Relaxed structures from a DFT study of atomic F adsorbed on Mo(110) precovered with 11.6 C per nm²

They can include metastable forms and reference structures, such as a clean host or a free molecule. Learned potentials proposed many of the starting structures, and made any amorphous part.

A slab (C13Mo64), relaxed in rev-vdW-DF2 with the first 32 atoms held:
77
Lattice="10.9074 0 0 -3.6358 10.2836 0 0 0 22.5" pbc="T T F"
Mo 0 0 6
Mo 2.727 0 6
Mo 5.454 0 6
Mo 8.181 0 6
Mo -0.909 2.571 6
Mo 1.818 2.571 6
Mo 4.545 2.571 6
Mo 7.272 2.571 6
Mo -1.818 5.142 6
Mo 0.909 5.142 6
Mo 3.636 5.142 6
Mo 6.363 5.142 6
Mo -2.727 7.713 6
Mo 0 7.713 6
Mo 2.727 7.713 6
Mo 5.454 7.713 6
Mo 0.909 1.285 8.226
Mo 3.636 1.285 8.226
Mo 6.363 1.285 8.226
Mo 9.089 1.285 8.226
Mo 0 3.856 8.226
Mo 2.727 3.856 8.226
Mo 5.454 3.856 8.226
Mo 8.181 3.856 8.226
Mo -0.909 6.427 8.226
Mo 1.818 6.427 8.226
Mo 4.545 6.427 8.226
Mo 7.272 6.427 8.226
Mo -1.818 8.998 8.226
Mo 0.909 8.998 8.226
Mo 3.636 8.998 8.226
Mo 6.363 8.998 8.226
Mo 5.334 0.067 10.328
Mo 0.015 0.054 10.412
Mo 9.969 2.541 10.398
Mo 6.406 5.17 10.398
Mo -2.696 7.724 10.409
Mo 0.019 7.688 10.445
Mo -0.933 10.22 10.413
Mo 1.776 2.547 10.489
Mo 4.506 2.577 10.489
Mo 7.272 2.561 10.529
Mo -1.781 5.13 10.53
Mo 0.968 5.146 10.492
Mo 3.703 5.168 10.542
Mo 2.759 7.75 10.463
Mo 4.512 10.239 10.545
Mo 5.529 7.679 10.569
C 2.822 9.449 11.805
C 1.382 2.125 12.554
C 7.418 2.817 12.594
C 4.082 5.41 12.649
Mo 0.895 8.915 12.587
Mo 6.692 9.315 12.599
Mo 3.127 1.016 12.693
Mo 6.07 1.153 12.733
Mo -0.185 3.561 12.707
Mo 2.752 3.789 12.652
Mo 5.707 4.04 12.694
C 9.029 4.959 12.652
Mo -0.454 6.431 12.663
Mo 7.425 6.381 12.702
Mo -1.754 8.794 12.787
Mo 8.849 1.306 12.908
C 4.453 2.486 12.947
Mo 2.421 6.595 12.857
C 5.67 7.598 12.876
C 1.098 5.115 12.958
Mo 4.029 8.983 13.31
Mo 0.542 1.016 13.929
C 7.397 0.449 14.096
Mo 8.216 3.873 14.055
C -1.37 10.169 14.143
Mo 4.95 6.341 14.154
C 9.891 2.471 14.277
C 6.619 5.139 14.355
C 3.256 7.487 14.441

A slab (C13Mo64), relaxed in rev-vdW-DF2 with the first 32 atoms held:
77
Lattice="10.9074 0 0 -3.6358 10.2836 0 0 0 22.5" pbc="T T F"
Mo 0 0 6
Mo 2.727 0 6
Mo 5.454 0 6
Mo 8.181 0 6
Mo -0.909 2.571 6
Mo 1.818 2.571 6
Mo 4.545 2.571 6
Mo 7.272 2.571 6
Mo -1.818 5.142 6
Mo 0.909 5.142 6
Mo 3.636 5.142 6
Mo 6.363 5.142 6
Mo -2.727 7.713 6
Mo 0 7.713 6
Mo 2.727 7.713 6
Mo 5.454 7.713 6
Mo 0.909 1.285 8.226
Mo 3.636 1.285 8.226
Mo 6.363 1.285 8.226
Mo 9.089 1.285 8.226
Mo 0 3.856 8.226
Mo 2.727 3.856 8.226
Mo 5.454 3.856 8.226
Mo 8.181 3.856 8.226
Mo -0.909 6.427 8.226
Mo 1.818 6.427 8.226
Mo 4.545 6.427 8.226
Mo 7.272 6.427 8.226
Mo -1.818 8.998 8.226
Mo 0.909 8.998 8.226
Mo 3.636 8.998 8.226
Mo 6.363 8.998 8.226
Mo 5.358 0.065 10.296
Mo 0.01 0.034 10.44
Mo 9.964 2.534 10.382
Mo 6.405 5.167 10.4
Mo -2.684 7.727 10.444
Mo -0.915 10.237 10.386
Mo 1.755 2.531 10.505
Mo 4.489 2.574 10.502
Mo 7.258 2.573 10.524
Mo -1.792 5.13 10.515
Mo 0.977 5.143 10.5
Mo 3.719 5.17 10.538
Mo 0.034 7.689 10.47
Mo 2.773 7.749 10.462
Mo 4.523 10.243 10.535
Mo 5.545 7.689 10.586
C 2.856 9.47 11.766
C 7.382 2.82 12.584
Mo 2.731 3.768 12.644
C 9.005 4.947 12.624
Mo 0.912 8.955 12.643
Mo 3.045 0.98 12.659
Mo 6.034 1.139 12.728
C 1.369 2.14 12.665
Mo -0.195 3.56 12.711
Mo 5.667 4.036 12.705
C 4.067 5.389 12.678
Mo -0.466 6.424 12.745
Mo 7.398 6.389 12.678
Mo 6.689 9.371 12.72
Mo 2.445 6.573 12.823
C 5.658 7.606 12.823
Mo -1.757 8.924 12.773
Mo 8.843 1.332 12.868
C 4.412 2.44 12.917
C 1.087 5.107 12.891
Mo 4.03 8.989 13.284
C -0.372 8.01 13.899
Mo 0.385 1.092 14.015
Mo 8.198 3.882 14.035
C 7.402 0.47 14.065
Mo 4.959 6.365 14.143
C 9.848 2.531 14.311
C 6.608 5.143 14.347
C 3.244 7.506 14.4

A slab (C13Mo64), relaxed in rev-vdW-DF2 with the first 32 atoms held:
77
Lattice="10.9074 0 0 -3.6358 10.2836 0 0 0 22.5" pbc="T T F"
Mo 0 0 6
Mo 2.727 0 6
Mo 5.454 0 6
Mo 8.181 0 6
Mo -0.909 2.571 6
Mo 1.818 2.571 6
Mo 4.545 2.571 6
Mo 7.272 2.571 6
Mo -1.818 5.142 6
Mo 0.909 5.142 6
Mo 3.636 5.142 6
Mo 6.363 5.142 6
Mo -2.727 7.713 6
Mo 0 7.713 6
Mo 2.727 7.713 6
Mo 5.454 7.713 6
Mo 0.909 1.285 8.226
Mo 3.636 1.285 8.226
Mo 6.363 1.285 8.226
Mo 9.089 1.285 8.226
Mo 0 3.856 8.226
Mo 2.727 3.856 8.226
Mo 5.454 3.856 8.226
Mo 8.181 3.856 8.226
Mo -0.909 6.427 8.226
Mo 1.818 6.427 8.226
Mo 4.545 6.427 8.226
Mo 7.272 6.427 8.226
Mo -1.818 8.998 8.226
Mo 0.909 8.998 8.226
Mo 3.636 8.998 8.226
Mo 6.363 8.998 8.226
Mo 5.367 0.094 10.277
Mo 9.989 2.515 10.388
Mo 6.389 5.16 10.391
Mo -2.679 7.716 10.421
Mo 0.047 7.689 10.413
Mo 1.784 2.534 10.484
Mo 4.476 2.572 10.536
Mo 7.262 2.571 10.516
Mo 0.989 5.144 10.489
Mo 9.074 5.135 10.463
Mo 2.794 7.736 10.515
Mo -0.926 10.275 10.494
Mo 4.525 10.258 10.502
Mo 7.256 10.273 10.523
Mo 3.717 5.186 10.58
Mo 5.562 7.696 10.609
C 2.925 9.518 11.725
Mo 1.02 8.989 12.531
C 7.393 2.805 12.565
Mo 2.655 3.644 12.631
Mo -0.35 3.737 12.578
C 8.934 4.97 12.619
Mo 5.651 4.018 12.7
C 3.995 5.324 12.734
Mo -0.463 6.432 12.693
Mo 7.426 6.375 12.672
Mo -1.654 8.712 12.721
Mo 6.072 1.146 12.768
C 1.097 5.063 12.812
C 5.627 7.561 12.76
Mo 6.772 9.278 12.827
Mo 3.16 0.862 12.879
Mo 8.848 1.298 12.862
Mo 0.615 1.425 12.909
C 4.411 2.43 12.963
Mo 2.406 6.554 12.989
Mo 4.019 8.952 13.302
C 0.174 7.838 13.848
C -2.294 10.173 13.857
C 9.946 2.502 14.048
Mo 8.164 3.853 14.034
C 7.411 0.421 14.098
Mo 4.989 6.339 14.136
C 6.622 5.128 14.365
C 3.36 7.462 14.51

A slab (C13FMo64), relaxed in rev-vdW-DF2 with the first 32 atoms held:
78
Lattice="10.9074 0 0 -3.6358 10.2836 0 0 0 22.5" pbc="T T F"
Mo 0 0 6
Mo 2.727 0 6
Mo 5.454 0 6
Mo 8.181 0 6
Mo -0.909 2.571 6
Mo 1.818 2.571 6
Mo 4.545 2.571 6
Mo 7.272 2.571 6
Mo -1.818 5.142 6
Mo 0.909 5.142 6
Mo 3.636 5.142 6
Mo 6.363 5.142 6
Mo -2.727 7.713 6
Mo 0 7.713 6
Mo 2.727 7.713 6
Mo 5.454 7.713 6
Mo 0.909 1.285 8.226
Mo 3.636 1.285 8.226
Mo 6.363 1.285 8.226
Mo 9.089 1.285 8.226
Mo 0 3.856 8.226
Mo 2.727 3.856 8.226
Mo 5.454 3.856 8.226
Mo 8.181 3.856 8.226
Mo -0.909 6.427 8.226
Mo 1.818 6.427 8.226
Mo 4.545 6.427 8.226
Mo 7.272 6.427 8.226
Mo -1.818 8.998 8.226
Mo 0.909 8.998 8.226
Mo 3.636 8.998 8.226
Mo 6.363 8.998 8.226
Mo 5.352 0.066 10.295
Mo 10.881 0.006 10.438
Mo 9.968 2.528 10.409
Mo 6.395 5.173 10.404
Mo -2.691 7.718 10.392
Mo 0.061 7.684 10.387
Mo -0.928 10.257 10.447
Mo 1.731 2.494 10.545
Mo 4.469 2.555 10.529
Mo -1.8 5.13 10.501
Mo 0.992 5.13 10.489
Mo 3.713 5.177 10.529
Mo 2.788 7.752 10.453
Mo 7.26 2.556 10.557
Mo 5.55 7.708 10.618
Mo 4.528 10.259 10.56
C 2.852 9.472 11.776
Mo 0.921 8.942 12.52
C 7.372 2.83 12.618
Mo 2.77 3.818 12.635
C 9 5.015 12.615
Mo -0.438 6.453 12.618
Mo -1.66 8.703 12.598
Mo 6.004 1.147 12.728
Mo -0.208 3.628 12.699
Mo 5.66 4.047 12.715
C 4.107 5.447 12.675
Mo 7.418 6.435 12.66
Mo 2.914 0.979 12.825
C 1.382 2.306 12.796
Mo 2.45 6.625 12.848
Mo 6.798 9.512 12.799
C 4.376 2.426 12.932
C 1.108 5.161 12.87
C 5.741 7.762 12.874
Mo 8.859 1.355 12.99
Mo 4.052 9.035 13.291
C -2.361 10.096 13.831
Mo 8.158 3.967 14.026
C 7.377 0.511 14.083
Mo 4.98 6.446 14.121
C 9.757 2.66 14.311
C 6.591 5.217 14.352
C 3.26 7.572 14.412
Mo 0.527 1.527 14.451
F 1.042 1.737 16.241

A slab (C13FMo64), relaxed in rev-vdW-DF2 with the first 32 atoms held:
78
Lattice="10.9074 0 0 -3.6358 10.2836 0 0 0 22.5" pbc="T T F"
Mo 0 0 6
Mo 2.727 0 6
Mo 5.454 0 6
Mo 8.181 0 6
Mo -0.909 2.571 6
Mo 1.818 2.571 6
Mo 4.545 2.571 6
Mo 7.272 2.571 6
Mo -1.818 5.142 6
Mo 0.909 5.142 6
Mo 3.636 5.142 6
Mo 6.363 5.142 6
Mo -2.727 7.713 6
Mo 0 7.713 6
Mo 2.727 7.713 6
Mo 5.454 7.713 6
Mo 0.909 1.285 8.226
Mo 3.636 1.285 8.226
Mo 6.363 1.285 8.226
Mo 9.089 1.285 8.226
Mo 0 3.856 8.226
Mo 2.727 3.856 8.226
Mo 5.454 3.856 8.226
Mo 8.181 3.856 8.226
Mo -0.909 6.427 8.226
Mo 1.818 6.427 8.226
Mo 4.545 6.427 8.226
Mo 7.272 6.427 8.226
Mo -1.818 8.998 8.226
Mo 0.909 8.998 8.226
Mo 3.636 8.998 8.226
Mo 6.363 8.998 8.226
Mo 5.324 0.074 10.309
Mo 9.984 2.56 10.379
Mo 6.412 5.185 10.444
Mo -2.715 7.714 10.422
Mo 0.011 7.696 10.428
Mo -0.94 10.223 10.425
Mo 0.027 0.072 10.456
Mo 1.793 2.538 10.475
Mo 4.51 2.599 10.484
Mo 7.269 2.567 10.504
Mo 1.013 5.157 10.514
Mo 3.752 5.167 10.542
Mo 2.752 7.736 10.504
Mo 5.521 7.689 10.475
Mo 4.523 10.231 10.511
Mo -1.785 5.144 10.552
C 2.874 9.472 11.748
C 7.454 2.812 12.549
C 1.431 2.144 12.561
Mo 2.799 3.772 12.631
Mo -0.444 6.462 12.616
Mo 6.553 9.121 12.56
Mo 3.149 0.996 12.719
Mo 6.096 1.161 12.697
Mo -0.172 3.543 12.682
Mo 5.708 4.043 12.726
C 9.049 4.982 12.712
Mo -1.804 8.789 12.707
Mo 1.034 8.905 12.684
Mo 8.852 1.268 12.812
C 1.118 5.109 12.798
Mo 7.387 6.378 12.801
Mo 2.49 6.524 12.826
C 4.489 2.461 12.932
C 4.107 5.361 12.94
Mo 3.92 8.963 13.385
C 5.715 7.617 13.536
Mo 0.478 0.942 13.766
Mo 8.271 3.785 14.043
C 7.42 0.446 14.086
C 2.245 8.075 14.072
C -1.422 10.15 14.086
C 9.884 2.409 14.241
C 6.654 5.028 14.37
Mo 5.062 6.138 14.561
F 4.397 6.364 16.312

A slab (C13Mo64), relaxed in rev-vdW-DF2 with the first 32 atoms held:
77
Lattice="10.9074 0 0 -3.6358 10.2836 0 0 0 22.5" pbc="T T F"
Mo 0 0 6
Mo 2.727 0 6
Mo 5.454 0 6
Mo 8.181 0 6
Mo -0.909 2.571 6
Mo 1.818 2.571 6
Mo 4.545 2.571 6
Mo 7.272 2.571 6
Mo -1.818 5.142 6
Mo 0.909 5.142 6
Mo 3.636 5.142 6
Mo 6.363 5.142 6
Mo -2.727 7.713 6
Mo 0 7.713 6
Mo 2.727 7.713 6
Mo 5.454 7.713 6
Mo 0.909 1.285 8.226
Mo 3.636 1.285 8.226
Mo 6.363 1.285 8.226
Mo 9.089 1.285 8.226
Mo 0 3.856 8.226
Mo 2.727 3.856 8.226
Mo 5.454 3.856 8.226
Mo 8.181 3.856 8.226
Mo -0.909 6.427 8.226
Mo 1.818 6.427 8.226
Mo 4.545 6.427 8.226
Mo 7.272 6.427 8.226
Mo -1.818 8.998 8.226
Mo 0.909 8.998 8.226
Mo 3.636 8.998 8.226
Mo 6.363 8.998 8.226
Mo 5.354 0.066 10.297
Mo 10.891 0.007 10.436
Mo 9.963 2.532 10.4
Mo 6.391 5.17 10.406
Mo -2.701 7.717 10.385
Mo 0.06 7.685 10.394
Mo -0.924 10.244 10.448
Mo 1.735 2.504 10.543
Mo 4.466 2.55 10.53
Mo -1.801 5.132 10.499
Mo 0.982 5.128 10.487
Mo 3.703 5.169 10.535
Mo 2.784 7.754 10.45
Mo 7.258 2.56 10.557
Mo 5.55 7.708 10.611
Mo 4.537 10.257 10.565
C 2.863 9.477 11.774
Mo 0.943 8.942 12.53
C 7.365 2.837 12.616
C 8.994 5.019 12.611
Mo -0.432 6.448 12.625
Mo -1.664 8.67 12.622
Mo 6.012 1.154 12.736
C 1.34 2.244 12.701
Mo -0.24 3.649 12.69
Mo 2.757 3.793 12.662
Mo 5.643 4.047 12.72
C 4.084 5.438 12.655
Mo 7.418 6.445 12.663
Mo 2.933 0.957 12.816
Mo 2.436 6.623 12.841
Mo 6.827 9.513 12.817
C 1.105 5.144 12.901
C 5.754 7.774 12.887
Mo 8.873 1.386 12.995
C 4.37 2.42 12.952
Mo 4.069 9.052 13.283
C -2.251 10.048 13.904
Mo 8.152 3.976 14.03
C 7.387 0.522 14.088
Mo 4.961 6.45 14.103
Mo 0.428 1.462 14.256
C 6.567 5.22 14.342
C 9.741 2.723 14.404
C 3.25 7.588 14.394
